Relaxed structures: Fm-3m LiCl(100) on I-42m Cu2ZnGeS4(001)

2 cells of LiCl(100) on 1 of Cu2ZnGeS4(001), with [010] along [100]; the film is strained by +3.5% and +3.5% in the plane and −2.1% along its normal. The learned potential PET-MAD placed the film on the substrate, for up to three pairs of terminations. DFT then relaxed up to 6 Å on each side of the interface, with the rest of the substrate held and the rest of the film rigid, and the same atoms of each slab alone.

The interface (16 Cl, 10 Cu, 5 Ge, 16 Li, 20 S and 5 Zn atoms), relaxed in r2SCAN+rVV10:
72
Lattice="5.2623 0 0 0 5.2623 0 0 0 57.6" pbc="T T F"
Cu 2.623 0.004 6.7
S 1.218 1.538 6.958
S 4.032 3.737 6.957
Zn 5.259 0.003 8.29
Ge 2.628 2.635 8.335
S 3.899 1.348 9.688
S 1.359 3.926 9.688
Cu 2.632 0.003 10.992
Cu 0.004 2.632 10.965
S 1.276 1.276 12.285
S 3.986 3.986 12.285
Ge 0 0 13.63
Zn 2.631 2.631 13.63
S 3.986 1.276 14.976
S 1.276 3.986 14.976
Cu 2.631 0 16.276
Cu 0 2.631 16.276
S 1.355 1.355 17.575
S 3.907 3.907 17.575
Zn 0 0 18.921
Ge 2.631 2.631 18.921
S 3.907 1.355 20.266
S 1.355 3.907 20.266
Cu 2.631 0 21.566
Cu 0 2.631 21.566
S 1.276 1.276 22.865
S 3.986 3.986 22.865
Ge 0 0 24.211
Zn 2.631 2.631 24.211
S 3.986 1.276 25.556
S 1.276 3.986 25.556
Cu 2.633 5.26 26.846
Cu 0.002 2.629 26.865
S 1.369 1.347 28.146
S 3.896 3.91 28.146
Ge 2.633 2.628 29.506
Zn 0.002 5.26 29.499
S 4.031 1.478 30.836
S 1.236 3.78 30.836
Cu 2.643 5.253 31.554
Cl 1.331 1.258 33.47
Li 4.055 1.491 33.514
Li 1.212 3.767 33.514
Cl 3.93 4.001 33.469
Li 1.341 1.268 35.959
Cl 3.953 1.333 35.958
Cl 1.306 3.926 35.958
Li 3.919 3.993 35.96
Cl 1.314 1.314 38.444
Li 3.945 1.314 38.444
Li 1.314 3.945 38.444
Cl 3.945 3.945 38.444
Li 1.314 1.314 40.933
Cl 3.945 1.314 40.933
Cl 1.314 3.945 40.933
Li 3.945 3.945 40.933
Cl 1.314 1.314 43.422
Li 3.945 1.314 43.422
Li 1.314 3.945 43.422
Cl 3.945 3.945 43.422
Li 1.314 1.314 45.911
Cl 3.945 1.314 45.911
Cl 1.314 3.945 45.911
Li 3.945 3.945 45.911
Cl 1.312 1.312 48.373
Li 3.959 1.323 48.435
Cl 3.943 3.943 48.373
Li 1.327 3.954 48.435
Li 1.317 1.319 50.759
Li 3.948 3.95 50.759
Cl 3.947 1.312 50.933
Cl 1.316 3.944 50.933

The strained slab of Fm-3m LiCl(100) alone (16 Cl and 16 Li atoms), relaxed in r2SCAN+rVV10:
32
Lattice="5.2623 0 0 0 5.2623 0 0 0 30.72" pbc="T T F"
Cl 1.306 1.309 6.605
Cl 3.937 3.94 6.605
Li 3.937 1.312 6.778
Li 1.305 3.943 6.778
Li 1.306 1.31 9.104
Li 3.937 3.942 9.104
Cl 3.938 1.31 9.164
Cl 1.307 3.941 9.164
Cl 1.306 1.31 11.626
Li 3.937 1.31 11.626
Li 1.306 3.942 11.626
Cl 3.937 3.942 11.626
Li 1.306 1.31 14.115
Cl 3.937 1.31 14.115
Cl 1.306 3.942 14.115
Li 3.937 3.942 14.115
Cl 1.306 1.31 16.604
Li 3.937 1.31 16.604
Li 1.306 3.942 16.604
Cl 3.937 3.942 16.604
Li 1.306 1.31 19.093
Cl 3.937 1.31 19.093
Cl 1.306 3.942 19.093
Li 3.937 3.942 19.093
Cl 1.304 1.308 21.555
Li 3.951 1.32 21.617
Cl 3.936 3.939 21.555
Li 1.32 3.951 21.617
Li 1.309 1.316 23.942
Li 3.94 3.947 23.942
Cl 3.939 1.309 24.115
Cl 1.308 3.94 24.115
